Relaxed point defects in BiAlO3 (R3c)

Each is one defect in a periodic cell, named by the atoms that it adds and removes. Nearby atoms may have rearranged, and its site needn't be the most stable one. Unless it was free, the lattice is the bulk crystal's, which may come from another functional.

One O vacancy (Al16Bi16O47, charge +2), relaxed in r2SCAN+rVV10:
79
Lattice="-5.3555 -9.276 0 -10.711 0 0 -5.3555 -3.092 -8.8485" pbc="T T T"
Al -18.744 -10.842 -8.141
Al -13.389 -10.801 -8.134
Al -16.077 -6.186 -8.114
Al -10.687 -6.19 -8.084
O -17.224 -11.401 -7.172
O -8.312 -9.275 -7.224
O -14.56 -6.759 -7.167
O -10.937 -4.574 -7.163
O -5.609 -4.575 -7.204
O -14.646 -2.567 -7.159
O -11.924 -11.436 -7.115
O -13.634 -9.226 -7.14
O -17.344 -7.189 -7.114
O -11.947 -7.205 -7.138
O -9.158 -6.738 -7.072
O -9.267 -2.554 -7.139
Bi -8.051 -4.468 -6.889
Bi -16.036 -9.274 -6.729
Bi -10.782 -9.345 -6.727
Bi -13.38 -4.623 -6.745
Al -8.072 -7.94 -6.075
Al -13.387 -7.713 -5.916
Al -10.707 -3.102 -5.904
Al -5.367 -3.136 -5.912
O -9.507 -8.306 -4.96
O -9.402 -4.184 -4.967
O -14.815 -4.128 -4.955
O -6.881 -3.904 -4.997
O -12.215 -3.675 -4.955
O -15.815 -10.764 -4.949
O -10.493 -10.813 -4.927
O -17.525 -8.669 -4.942
O -12.14 -8.747 -4.929
O -14.891 -8.308 -4.948
O -13.168 -6.14 -4.939
Bi -18.754 -10.822 -4.495
Bi -13.396 -10.709 -4.484
Bi -10.735 -6.186 -4.539
Bi -15.961 -6.144 -4.489
Al -10.692 -9.27 -3.679
Al -16.08 -9.245 -3.693
Al -13.363 -4.625 -3.71
Al -8.047 -4.474 -3.615
O -9.211 -5.693 -2.848
O -14.65 -5.633 -2.754
O -6.584 -5.268 -2.776
O -9.204 -9.869 -2.722
O -14.549 -9.828 -2.749
O -10.939 -7.666 -2.746
O -5.583 -7.675 -2.722
O -11.871 -5.215 -2.738
O -8.271 -2.977 -2.703
O -2.922 -3.038 -2.746
O -11.961 -0.998 -2.727
O -6.593 -0.985 -2.703
Bi -13.383 -7.718 -2.296
Bi -8.017 -7.738 -2.28
Bi -10.745 -3.065 -2.285
Bi -5.345 -3.066 -2.26
Al -10.705 -6.191 -1.5
Al -5.365 -6.206 -1.476
Al -8.026 -1.536 -1.47
Al -2.683 -1.542 -1.485
O -7.791 -9.268 -0.468
O -13.133 -9.233 -0.513
O -14.796 -7.201 -0.542
O -9.448 -7.19 -0.524
O -12.213 -6.762 -0.538
O -6.851 -6.786 -0.498
O -10.445 -4.597 -0.539
O -5.093 -4.608 -0.511
O -12.143 -2.582 -0.532
O -6.777 -2.558 -0.493
O -4.177 -2.158 -0.516
O -9.556 -2.108 -0.535
Bi -16.037 -9.277 -0.103
Bi -10.748 -9.257 -0.103
Bi -13.38 -4.635 -0.141
Bi -8.02 -4.606 -0.077

One O vacancy (Al16Bi16O47, charge +1, atomic moments summing to 0.6 μB), loosely relaxed in r2SCAN+rVV10:
79
Lattice="-5.3555 -9.276 0 -10.711 0 0 -5.3555 -3.092 -8.8485" pbc="T T T"
Al -18.738 -10.846 -8.143
Al -13.382 -10.83 -8.123
Al -16.067 -6.19 -8.125
Al -10.699 -6.191 -8.109
O -17.228 -11.41 -7.163
O -8.304 -9.274 -7.212
O -13.62 -9.227 -7.157
O -17.326 -7.229 -7.168
O -14.559 -6.763 -7.168
O -5.623 -4.593 -7.166
O -14.643 -2.569 -7.164
O -11.89 -11.411 -7.136
O -11.956 -7.194 -7.149
O -9.186 -6.796 -7.148
O -10.927 -4.595 -7.147
O -9.27 -2.558 -7.134
Bi -16.03 -9.303 -6.738
Bi -10.759 -9.309 -6.733
Bi -13.38 -4.631 -6.732
Bi -8.013 -4.638 -6.722
Al -8.048 -7.887 -6.05
Al -13.389 -7.714 -5.915
Al -10.697 -3.103 -5.903
Al -5.359 -3.104 -5.908
O -17.504 -8.706 -4.963
O -14.901 -8.305 -4.965
O -9.501 -8.301 -4.966
O -14.815 -4.114 -4.954
O -12.214 -3.68 -4.954
O -15.819 -10.776 -4.94
O -10.47 -10.78 -4.943
O -12.129 -8.73 -4.936
O -13.145 -6.141 -4.943
O -9.43 -4.136 -4.912
O -6.869 -3.725 -4.924
Bi -18.735 -10.827 -4.506
Bi -13.381 -10.734 -4.501
Bi -16.065 -6.157 -4.52
Bi -10.729 -6.182 -4.528
Al -16.07 -9.258 -3.706
Al -10.692 -9.268 -3.692
Al -13.386 -4.643 -3.711
Al -8.052 -4.481 -3.608
O -5.608 -7.664 -2.756
O -9.234 -5.663 -2.797
O -6.579 -5.236 -2.762
O -9.205 -9.87 -2.73
O -14.551 -9.815 -2.744
O -10.928 -7.666 -2.749
O -14.657 -5.637 -2.746
O -11.877 -5.219 -2.736
O -8.293 -2.97 -2.694
O -2.919 -3.043 -2.745
O -11.962 -0.993 -2.73
O -6.595 -0.993 -2.724
Bi -13.39 -7.719 -2.297
Bi -8.028 -7.745 -2.286
Bi -10.745 -3.067 -2.29
Bi -5.345 -3.07 -2.28
Al -10.701 -6.189 -1.496
Al -5.363 -6.197 -1.495
Al -8.032 -1.526 -1.469
Al -2.68 -1.544 -1.481
O -13.127 -9.228 -0.52
O -7.797 -9.249 -0.503
O -14.807 -7.206 -0.546
O -9.451 -7.192 -0.518
O -12.213 -6.76 -0.537
O -6.857 -6.785 -0.523
O -10.439 -4.591 -0.544
O -5.117 -4.607 -0.526
O -12.146 -2.581 -0.524
O -6.777 -2.551 -0.506
O -4.179 -2.157 -0.526
O -9.562 -2.103 -0.527
Bi -16.059 -9.277 -0.085
Bi -10.71 -9.272 -0.068
Bi -13.387 -4.653 -0.147
Bi -8.015 -4.622 -0.076

One Al vacancy (Al15Bi16O48, charge -3), loosely relaxed in r2SCAN+rVV10:
79
Lattice="-5.3555 -9.276 0 -10.711 0 0 -5.3555 -3.092 -8.8485" pbc="T T T"
Bi -5.356 -3.088 -8.725
Al -18.688 -10.772 -8.181
Al -13.461 -10.799 -8.179
Al -16.048 -6.259 -8.179
Al -10.71 -6.183 -8.088
O -19.914 -11.702 -7.193
O -17.224 -11.383 -7.186
O -12.04 -11.399 -7.194
O -13.661 -9.22 -7.19
O -8.269 -9.199 -7.176
O -17.304 -7.22 -7.179
O -11.952 -7.22 -7.167
O -14.545 -6.783 -7.167
O -9.187 -6.743 -7.172
O -16.239 -4.721 -7.2
O -10.985 -4.58 -7.177
O -9.308 -2.561 -7.164
Bi -16.068 -9.278 -6.696
Bi -13.654 -4.508 -6.654
Bi -7.798 -4.484 -6.659
Bi -10.689 -9.568 -6.649
Al -13.368 -7.736 -5.924
Al -8.04 -7.714 -5.924
Al -10.724 -3.111 -5.925
O -15.798 -10.788 -4.957
O -17.505 -8.763 -4.959
O -12.151 -8.778 -4.957
O -14.907 -8.3 -4.969
O -7.747 -6.143 -4.953
O -12.242 -3.651 -4.966
O -9.525 -8.253 -4.922
O -13.092 -6.198 -4.903
O -9.526 -4.123 -4.909
O -10.439 -10.677 -4.801
O -14.73 -4.18 -4.802
O -6.975 -3.713 -4.811
Bi -10.711 -6.181 -4.597
Bi -5.35 -6.043 -4.538
Bi -7.914 -1.616 -4.539
Bi -2.797 -1.604 -4.537
Al -16.065 -9.277 -3.72
Al -10.704 -9.226 -3.674
Al -13.346 -4.671 -3.672
Al -8.083 -4.66 -3.673
O -11.01 -7.66 -2.757
O -5.594 -7.674 -2.751
O -11.84 -5.181 -2.751
O -14.566 -9.864 -2.742
O -9.21 -9.83 -2.692
O -14.612 -5.658 -2.685
O -9.27 -5.705 -2.744
O -6.519 -5.219 -2.724
O -8.304 -3.054 -2.7
O -2.922 -3.028 -2.73
O -11.964 -1.002 -2.736
O -6.613 -1.016 -2.721
Bi -13.444 -7.756 -2.335
Bi -7.993 -7.767 -2.335
Bi -5.356 -3.095 -2.332
Bi -10.706 -3.04 -2.332
Al -10.711 -6.186 -1.519
Al -5.353 -6.199 -1.492
Al -8.047 -1.543 -1.492
Al -2.668 -1.539 -1.492
O -9.479 -7.22 -0.554
O -6.88 -6.768 -0.556
O -12.23 -6.746 -0.566
O -10.436 -4.607 -0.551
O -13.13 -9.226 -0.546
O -7.81 -9.242 -0.529
O -14.808 -7.176 -0.531
O -5.129 -4.591 -0.535
O -12.132 -2.574 -0.547
O -6.763 -2.545 -0.54
O -9.526 -2.154 -0.541
O -4.183 -2.157 -0.547
Bi -7.972 -4.605 -0.068
Bi -2.727 -4.595 -0.07
Bi -5.358 -0.06 -0.07

One Bi vacancy (Al16Bi15O48, charge -3), loosely relaxed in r2SCAN+rVV10:
79
Lattice="-5.3555 -9.276 0 -10.711 0 0 -5.3555 -3.092 -8.8485" pbc="T T T"
Al -18.809 -10.873 -8.118
Al -13.311 -10.856 -8.116
Al -10.712 -6.185 -8.128
Al -16.077 -6.099 -8.116
O -17.224 -11.392 -7.178
O -13.652 -9.216 -7.182
O -8.25 -9.226 -7.166
O -17.317 -7.208 -7.176
O -11.959 -7.217 -7.18
O -14.578 -6.785 -7.16
O -9.191 -6.753 -7.185
O -10.981 -4.578 -7.189
O -9.294 -2.533 -7.155
O -11.964 -11.333 -6.974
O -5.621 -4.683 -6.985
O -14.542 -2.519 -6.972
Bi -10.758 -9.381 -6.765
Bi -13.46 -4.555 -6.763
Bi -7.93 -4.634 -6.763
Bi -16.07 -9.279 -6.726
Al -5.358 -3.092 -6.013
Al -13.385 -7.726 -5.928
Al -8.043 -7.733 -5.929
Al -10.709 -3.101 -5.928
O -12.131 -8.77 -4.982
O -14.887 -8.334 -4.955
O -9.539 -8.317 -4.966
O -13.142 -6.152 -4.954
O -7.771 -6.129 -4.981
O -9.467 -4.104 -4.956
O -12.246 -3.673 -4.991
O -15.84 -10.787 -4.944
O -10.457 -10.788 -4.909
O -17.486 -8.725 -4.946
O -14.822 -4.113 -4.913
O -6.872 -3.672 -4.922
Bi -18.779 -10.82 -4.53
Bi -13.367 -10.849 -4.523
Bi -10.708 -6.18 -4.535
Bi -16.047 -6.146 -4.525
Al -16.066 -9.277 -3.679
Al -10.712 -9.266 -3.712
Al -13.379 -4.644 -3.712
Al -8.045 -4.645 -3.711
O -10.968 -7.672 -2.774
O -9.285 -5.659 -2.764
O -11.875 -5.212 -2.768
O -2.915 -3.031 -2.75
O -14.572 -9.893 -2.734
O -9.222 -9.852 -2.737
O -5.563 -7.671 -2.737
O -14.63 -5.637 -2.734
O -6.529 -5.232 -2.745
O -8.276 -3.055 -2.743
O -11.988 -0.978 -2.727
O -6.616 -1.006 -2.739
Bi -5.361 -3.097 -2.293
Bi -13.475 -7.764 -2.24
Bi -7.974 -7.79 -2.24
Bi -10.702 -3.017 -2.241
Al -10.713 -6.187 -1.526
Al -5.351 -6.224 -1.458
Al -8.072 -1.537 -1.46
Al -2.652 -1.521 -1.461
O -13.123 -9.251 -0.495
O -7.891 -9.219 -0.507
O -9.457 -7.163 -0.54
O -14.753 -7.122 -0.508
O -12.194 -6.795 -0.549
O -6.864 -6.748 -0.505
O -10.499 -4.612 -0.54
O -5.106 -4.592 -0.539
O -12.157 -2.563 -0.497
O -6.778 -2.569 -0.54
O -9.504 -2.232 -0.517
O -4.197 -2.136 -0.55
Bi -10.656 -9.233 -0.091
Bi -13.38 -4.701 -0.092
Bi -8.092 -4.607 -0.093

One interstitial O atom (Al16Bi16O49, charge -2), loosely relaxed in r2SCAN+rVV10:
81
Lattice="-5.3555 -9.276 0 -10.711 0 0 -5.3555 -3.092 -8.8485" pbc="T T T"
Al -18.803 -10.844 -8.143
Al -13.413 -10.792 -8.134
Al -10.738 -6.156 -8.09
Al -16.339 -6.313 -7.842
O -17.36 -7.858 -7.516
O -5.622 -4.441 -7.3
O -11.926 -11.351 -7.154
O -8.52 -9.31 -7.211
O -13.578 -9.126 -7.181
O -10.914 -4.52 -7.165
O -14.653 -2.598 -7.2
O -17.291 -11.375 -7.148
O -9.192 -6.719 -7.109
O -14.688 -11.679 -7.014
O -11.981 -7.019 -6.999
O -14.72 -6.703 -6.996
Bi -15.992 -9.448 -6.752
Bi -10.759 -9.253 -6.771
Bi -8.007 -4.534 -6.819
Bi -13.457 -4.661 -6.726
O -6.73 -6.173 -6.143
Al -5.404 -3.062 -5.959
Al -13.409 -7.7 -5.878
Al -7.943 -7.649 -5.936
Al -10.735 -3.126 -5.835
O -10.499 -10.791 -4.967
O -9.615 -8.4 -5.041
O -14.867 -4.083 -4.982
O -12.268 -3.718 -4.976
O -6.934 -3.682 -4.98
O -17.544 -8.777 -4.925
O -12.187 -8.712 -4.87
O -14.897 -8.386 -4.911
O -9.504 -4.15 -4.866
O -15.887 -10.862 -4.78
O -13.273 -6.144 -4.832
Bi -10.585 -6.269 -4.639
Bi -13.439 -10.779 -4.504
Bi -8.088 -10.795 -4.513
Bi -15.905 -6.159 -4.539
O -8.312 -6.392 -4.414
Al -16.118 -9.264 -3.672
Al -10.728 -9.269 -3.721
Al -13.315 -4.628 -3.656
Al -8.072 -4.631 -3.646
O -9.231 -9.89 -2.764
O -14.558 -9.781 -2.719
O -5.673 -7.655 -2.726
O -10.802 -7.62 -2.749
O -11.82 -5.178 -2.686
O -6.508 -5.166 -2.744
O -8.27 -2.978 -2.744
O -2.891 -3.021 -2.741
O -6.598 -0.978 -2.726
O -14.565 -5.57 -2.573
O -11.974 -0.971 -2.605
Bi -8.093 -7.6 -2.422
Bi -13.393 -7.674 -2.334
O -9.128 -5.492 -2.317
Bi -5.393 -3.055 -2.286
Bi -10.702 -3.054 -2.189
Al -5.417 -6.169 -1.495
Al -10.703 -6.12 -1.452
Al -8.017 -1.48 -1.49
Al -2.71 -1.533 -1.451
O -14.845 -7.215 -0.589
O -12.263 -6.751 -0.576
O -6.956 -6.74 -0.563
O -9.514 -2.006 -0.554
O -13.089 -9.185 -0.532
O -10.403 -4.495 -0.458
O -6.778 -2.5 -0.523
O -4.22 -2.175 -0.544
O -7.896 -9.298 -0.365
O -9.577 -7.149 -0.35
O -5.237 -4.617 -0.428
O -12.206 -2.608 -0.406
Bi -16.099 -9.317 -0.169
Bi -13.506 -4.752 -0.19
Bi -8.121 -4.624 -0.165
Bi -10.71 -9.24 -0.061

One interstitial O atom (Al16Bi16O49, charge -1, atomic moments summing to 0.9 μB), loosely relaxed in r2SCAN+rVV10:
81
Lattice="-5.3555 -9.276 0 -10.711 0 0 -5.3555 -3.092 -8.8485" pbc="T T T"
Al -15.994 -6.142 -8.202
Al -18.804 -10.791 -8.107
Al -13.452 -10.823 -8.112
Al -10.736 -6.18 -8.076
O -17.066 -7.497 -7.574
O -13.638 -9.168 -7.186
O -8.351 -9.183 -7.177
O -5.628 -4.529 -7.24
O -14.717 -2.508 -7.162
O -17.317 -11.407 -7.131
O -11.977 -11.417 -7.121
O -14.545 -6.653 -7.135
O -9.203 -6.735 -7.105
O -10.95 -4.57 -7.117
O -11.904 -7.154 -7.009
O -9.36 -2.473 -7.047
Bi -7.978 -4.605 -6.84
Bi -16.066 -9.38 -6.736
Bi -10.814 -9.279 -6.742
Bi -13.416 -4.597 -6.719
O -6.909 -6.41 -6.044
Al -13.414 -7.69 -5.938
Al -5.422 -3.092 -5.91
Al -8.15 -7.732 -5.769
Al -10.716 -3.116 -5.839
O -9.668 -8.47 -5.007
O -14.961 -8.31 -4.992
O -14.827 -4.05 -4.958
O -6.923 -3.836 -4.983
O -10.607 -10.839 -4.891
O -17.574 -8.811 -4.935
O -12.23 -8.747 -4.897
O -13.238 -6.123 -4.888
O -12.24 -3.678 -4.926
O -15.845 -10.817 -4.837
O -9.528 -4.152 -4.816
Bi -10.685 -6.205 -4.626
Bi -13.425 -10.79 -4.485
Bi -8.122 -10.815 -4.488
Bi -15.916 -6.147 -4.539
O -8.389 -6.419 -4.388
Al -16.129 -9.255 -3.694
Al -10.765 -9.283 -3.686
Al -13.342 -4.622 -3.664
Al -8.075 -4.667 -3.631
O -10.851 -7.618 -2.756
O -5.636 -7.64 -2.759
O -9.272 -9.901 -2.727
O -14.574 -9.792 -2.744
O -11.782 -5.17 -2.736
O -6.498 -5.188 -2.73
O -8.27 -3.002 -2.716
O -2.914 -3.031 -2.723
O -12.006 -0.963 -2.68
O -6.642 -0.954 -2.677
O -14.561 -5.59 -2.613
Bi -8.095 -7.63 -2.378
Bi -10.737 -3.033 -2.351
Bi -13.391 -7.679 -2.285
O -9.074 -5.562 -2.3
Bi -5.388 -3.051 -2.258
Al -5.38 -6.161 -1.495
Al -10.681 -6.13 -1.461
Al -8.043 -1.482 -1.463
Al -2.703 -1.525 -1.464
O -10.33 -4.472 -0.594
O -13.147 -9.167 -0.506
O -14.834 -7.175 -0.538
O -6.91 -6.784 -0.535
O -12.237 -6.696 -0.536
O -5.213 -4.601 -0.457
O -12.154 -2.549 -0.513
O -6.804 -2.502 -0.477
O -4.206 -2.171 -0.508
O -9.562 -2.008 -0.545
O -7.877 -9.296 -0.383
O -9.559 -7.196 -0.389
Bi -8.049 -4.67 -0.219
Bi -5.437 -9.233 -0.12
Bi -2.745 -4.644 -0.102
Bi -10.719 -9.248 -0.033

One interstitial Al atom (Al17Bi16O48, charge +3), loosely relaxed in r2SCAN+rVV10:
81
Lattice="-5.3555 -9.276 0 -10.711 0 0 -5.3555 -3.092 -8.8485" pbc="T T T"
Al -13.377 -10.836 -8.152
Al -18.777 -10.798 -8.134
Al -16.053 -6.172 -8.15
Al -10.715 -6.184 -8.041
O -20.044 -11.76 -7.199
O -14.715 -11.73 -7.162
O -13.632 -9.195 -7.232
O -8.295 -9.194 -7.183
O -9.17 -6.735 -7.161
O -5.606 -4.546 -7.184
O -17.298 -11.437 -7.138
O -11.935 -11.382 -7.127
O -11.986 -7.14 -7.12
O -14.573 -6.704 -7.088
O -10.917 -4.593 -7.075
O -17.235 -7.14 -7.049
Bi -16.004 -9.511 -6.863
Bi -10.777 -9.331 -6.742
Bi -13.313 -4.705 -6.718
Bi -8.06 -4.729 -6.748
Al -8.135 -7.787 -5.956
Al -5.351 -3.022 -6.018
Al -13.36 -7.725 -5.926
Al -10.696 -3.138 -5.858
Bi -16.268 -6.807 -5.074
O -10.474 -10.753 -4.965
O -12.169 -8.766 -4.957
O -17.46 -8.648 -4.959
O -14.862 -8.419 -5.013
O -7.849 -6.164 -4.969
O -15.842 -10.789 -4.946
O -9.582 -8.306 -4.946
O -13.134 -6.125 -4.919
O -14.785 -3.957 -4.933
O -9.334 -4.02 -4.937
O -12.192 -3.684 -4.892
O -6.638 -3.769 -4.812
Bi -10.692 -6.23 -4.483
Bi -13.419 -1.647 -4.475
Bi -8.063 -1.591 -4.489
Al -5.317 -4.551 -3.813
Al -16.075 -9.342 -3.674
Al -10.731 -9.242 -3.741
Al -13.311 -4.647 -3.672
Al -8.075 -4.641 -3.656
O -14.547 -9.858 -2.769
O -10.992 -7.671 -2.756
O -5.586 -7.686 -2.783
O -14.771 -5.407 -2.803
O -11.988 -10.216 -2.707
O -9.316 -9.955 -2.686
O -9.29 -5.657 -2.71
O -11.899 -5.234 -2.656
O -6.569 -5.204 -2.728
O -8.261 -3.028 -2.691
O -2.841 -3.014 -2.712
O -11.985 -0.971 -2.72
Bi -13.413 -7.754 -2.308
Bi -7.968 -7.76 -2.309
Bi -10.74 -3.16 -2.268
Bi -5.301 -2.624 -2.101
Al -5.378 -6.134 -1.552
Al -10.711 -6.197 -1.471
Al -8.089 -1.522 -1.472
Al -2.583 -1.531 -1.452
O -13.241 -9.171 -0.564
O -14.772 -7.029 -0.585
O -6.888 -6.736 -0.577
O -7.753 -9.22 -0.513
O -9.471 -7.226 -0.52
O -12.181 -6.803 -0.484
O -10.392 -4.606 -0.49
O -5.123 -4.539 -0.466
O -12.11 -2.582 -0.497
O -6.75 -2.4 -0.453
O -9.551 -2.101 -0.508
O -4.112 -2.061 -0.42
Bi -2.83 -4.727 -0.169
Bi -16.024 -9.303 -0.111
Bi -10.743 -9.186 -0.052
Bi -8.013 -4.656 -0.12

One interstitial Al atom (Al17Bi16O48, charge +2, atomic moments summing to 0.8 μB), loosely relaxed in r2SCAN+rVV10:
81
Lattice="-5.3555 -9.276 0 -10.711 0 0 -5.3555 -3.092 -8.8485" pbc="T T T"
Al -13.363 -10.832 -8.151
Al -16.05 -6.177 -8.154
Al -18.76 -10.801 -8.138
Al -10.715 -6.2 -8.041
O -20.022 -11.776 -7.184
O -14.682 -11.785 -7.183
O -17.279 -11.452 -7.161
O -13.66 -9.21 -7.227
O -8.263 -9.206 -7.168
O -5.616 -4.546 -7.193
O -11.92 -11.38 -7.112
O -11.984 -7.181 -7.132
O -17.244 -7.143 -7.056
O -9.201 -6.778 -7.119
O -14.584 -6.717 -7.09
O -10.942 -4.614 -7.071
Bi -16.011 -9.495 -6.871
Bi -8.095 -4.727 -6.802
Bi -10.76 -9.321 -6.748
Bi -13.336 -4.701 -6.733
Al -5.351 -3.043 -6
Al -8.127 -7.782 -5.938
Al -13.369 -7.734 -5.939
Al -10.71 -3.134 -5.877
O -15.862 -10.784 -4.977
O -12.158 -8.764 -4.991
O -14.872 -8.41 -5.011
Bi -16.26 -6.735 -5.046
O -7.851 -6.168 -4.964
O -10.466 -10.766 -4.939
O -17.444 -8.628 -4.949
O -9.578 -8.311 -4.942
O -13.136 -6.135 -4.929
O -14.807 -4.001 -4.928
O -9.371 -4.039 -4.945
O -12.214 -3.678 -4.905
O -6.657 -3.767 -4.798
Bi -10.705 -6.204 -4.501
Bi -13.413 -1.614 -4.475
Bi -8.059 -1.59 -4.504
Al -10.734 -9.216 -3.753
Al -16.071 -9.343 -3.681
Al -8.077 -4.655 -3.686
Al -13.339 -4.645 -3.685
Al -5.34 -4.475 -3.708
O -12.07 -10.16 -2.782
O -14.579 -9.886 -2.763
O -16.27 -7.7 -2.772
O -11.011 -7.658 -2.767
O -14.774 -5.43 -2.796
O -9.251 -9.85 -2.698
O -9.322 -5.643 -2.734
O -6.609 -5.272 -2.719
O -11.918 -5.219 -2.671
O -8.262 -3.038 -2.704
O -2.881 -2.991 -2.716
O -11.973 -0.991 -2.728
Bi -13.413 -7.77 -2.314
Bi -7.954 -7.721 -2.328
Bi -10.722 -3.163 -2.284
Bi -5.288 -2.487 -2.06
Al -10.716 -6.196 -1.484
Al -5.365 -6.146 -1.536
Al -8.104 -1.536 -1.473
Al -2.559 -1.525 -1.431
O -13.228 -9.186 -0.566
O -14.773 -7.054 -0.562
O -7.708 -9.209 -0.518
O -9.459 -7.236 -0.545
O -12.184 -6.799 -0.499
O -6.851 -6.746 -0.533
O -10.398 -4.614 -0.496
O -5.117 -4.541 -0.469
O -12.08 -2.597 -0.519
O -9.559 -2.109 -0.512
O -6.835 -2.459 -0.399
O -3.966 -2.079 -0.258
Bi -2.824 -4.704 -0.157
Bi -16.019 -9.284 -0.11
Bi -10.707 -9.22 -0.079
Bi -7.984 -4.641 -0.143

One interstitial Bi atom (Al16Bi17O48, charge +5), loosely relaxed in r2SCAN+rVV10:
81
Lattice="-5.3555 -9.276 0 -10.711 0 0 -5.3555 -3.092 -8.8485" pbc="T T T"
Al -18.767 -10.85 -8.173
Al -13.391 -10.896 -8.14
Al -16.087 -6.181 -8.127
Al -10.633 -6.079 -7.869
O -11.969 -11.608 -7.254
O -14.66 -2.734 -7.348
O -14.735 -11.693 -7.162
O -8.416 -9.235 -7.175
O -17.319 -7.287 -7.231
O -14.555 -6.837 -7.185
O -13.491 -9.255 -7.137
O -9.126 -6.686 -7.132
O -5.648 -4.741 -7.06
O -10.921 -4.469 -7.137
O -17.383 -11.316 -7.01
O -11.839 -7.078 -6.929
Bi -16.031 -9.277 -6.802
Bi -10.721 -9.096 -6.842
Bi -13.296 -4.683 -6.781
Bi -7.933 -4.637 -6.757
Al -5.366 -3.16 -6.187
Al -13.349 -7.705 -5.882
Al -8.041 -7.69 -5.941
Al -10.622 -3.081 -5.922
O -10.433 -10.794 -5.268
O -17.485 -8.715 -5.017
O -14.889 -8.362 -4.987
O -9.604 -8.205 -4.99
O -7.69 -6.094 -4.988
O -14.788 -4.01 -4.953
Bi -18.271 -10.77 -4.9
O -15.973 -10.782 -4.908
O -12.174 -8.747 -4.884
O -13.264 -6.132 -4.897
O -9.358 -4.025 -4.929
O -12.139 -3.75 -4.946
O -6.715 -3.585 -4.818
Bi -13.307 -10.729 -4.568
Bi -15.947 -6.256 -4.587
Bi -10.678 -6.021 -4.528
Al -8.025 -4.649 -3.766
Al -16.012 -9.279 -3.7
Al -10.721 -9.022 -3.74
Al -13.344 -4.697 -3.68
Bi -4.755 -2.519 -3.537
O -9.306 -9.944 -2.864
O -6.5 -1.061 -2.893
O -14.527 -9.908 -2.759
O -5.598 -7.709 -2.813
O -9.272 -5.636 -2.78
O -10.948 -7.623 -2.663
O -14.694 -5.609 -2.698
O -6.614 -5.384 -2.678
O -11.887 -5.183 -2.687
O -2.878 -3.075 -2.734
O -11.971 -0.976 -2.723
O -8.119 -3.106 -2.556
Bi -8.006 -7.701 -2.353
Bi -13.315 -7.715 -2.318
Bi -10.776 -3.01 -2.316
Bi -6.163 -3.608 -1.627
Al -5.311 -6.38 -1.518
Al -10.75 -6.156 -1.513
Al -2.72 -1.576 -1.535
Al -8.159 -1.475 -1.43
O -8.122 -9.286 -0.577
O -13.031 -9.2 -0.605
O -14.81 -7.332 -0.568
O -6.824 -7.015 -0.591
O -4.373 -2.23 -0.551
O -9.393 -6.964 -0.488
O -12.24 -6.71 -0.498
O -10.475 -4.56 -0.534
O -12.192 -2.565 -0.542
O -9.639 -2.067 -0.518
O -5.211 -4.881 -0.284
Bi -16.102 -9.234 -0.233
O -7 -2.413 -0.192
Bi -5.208 -0.065 -0.175
Bi -13.356 -4.651 -0.132
Bi -8.365 -4.91 -0.046

One interstitial Bi atom (Al16Bi17O48, charge +3), loosely relaxed in r2SCAN+rVV10:
81
Lattice="-5.3555 -9.276 0 -10.711 0 0 -5.3555 -3.092 -8.8485" pbc="T T T"
Al -13.404 -10.835 -8.154
Al -18.756 -10.863 -8.145
Al -16 -6.151 -8.128
Al -10.748 -6.179 -8.008
O -11.797 -11.419 -7.295
O -17.142 -11.343 -7.251
O -18.874 -9.197 -7.22
O -12.053 -7.186 -7.201
O -14.628 -6.924 -7.18
O -16.055 -4.557 -7.231
O -11.033 -4.568 -7.198
O -17.369 -7.027 -7.092
O -9.214 -2.654 -7.121
O -13.631 -9.4 -6.97
O -14.501 -2.469 -6.993
O -9.343 -6.756 -6.922
Bi -8.175 -4.698 -6.858
Bi -16.109 -9.248 -6.805
Bi -10.713 -9.196 -6.82
Bi -13.448 -4.533 -6.815
Al -5.304 -3.087 -6.1
Al -13.412 -7.649 -5.983
Al -10.724 -3.122 -5.969
Al -8.053 -7.705 -5.85
O -6.826 -3.842 -5.135
O -12.254 -3.64 -5.068
O -15.84 -10.794 -4.999
O -10.621 -10.781 -4.997
O -17.437 -8.741 -5.003
O -12.065 -8.571 -4.98
O -13.147 -6.101 -5.009
O -9.514 -4.229 -4.995
Bi -13.681 -10.397 -4.909
O -9.434 -8.514 -4.933
O -14.78 -8.431 -4.877
O -14.856 -4.025 -4.824
O -7.802 -6.253 -4.735
Bi -8.086 -10.717 -4.572
Bi -10.82 -6.26 -4.623
Bi -5.465 -6.052 -4.513
Al -13.28 -4.658 -3.842
Al -16.137 -9.199 -3.677
Al -10.697 -9.187 -3.712
Al -8.206 -4.725 -3.74
Bi -6.225 -2.688 -3.404
O -11.797 -5.241 -2.858
O -8.277 -3.042 -2.863
O -17.364 -10.197 -2.774
O -10.804 -7.645 -2.755
O -5.642 -7.617 -2.759
O -9.312 -10.063 -2.71
O -12.098 -9.978 -2.697
O -14.69 -9.859 -2.659
O -14.513 -5.671 -2.694
O -6.454 -5.13 -2.727
O -13.237 -3.07 -2.74
O -9.218 -5.581 -2.52
Bi -10.826 -3.043 -2.386
Bi -13.469 -7.79 -2.347
Bi -8.153 -7.632 -2.32
Bi -4.4 -3.706 -1.769
Al -10.703 -6.2 -1.533
Al -8.085 -1.505 -1.509
Al -2.609 -1.436 -1.494
Al -5.446 -6.351 -1.405
O -12.27 -6.818 -0.618
O -6.992 -6.768 -0.566
O -6.655 -2.624 -0.642
O -9.369 -2.4 -0.558
O -7.78 -9.197 -0.534
O -14.851 -7.34 -0.537
O -10.763 -4.65 -0.463
O -11.965 -2.355 -0.538
O -13.155 -9.323 -0.406
O -9.549 -7.229 -0.438
Bi -8.007 -4.403 -0.254
O -3.946 -2.155 -0.263
Bi -10.755 -9.286 -0.169
O -5.155 -4.906 -0.19
Bi -10.828 -0.075 -0.211
Bi -12.999 -4.762 -0.01
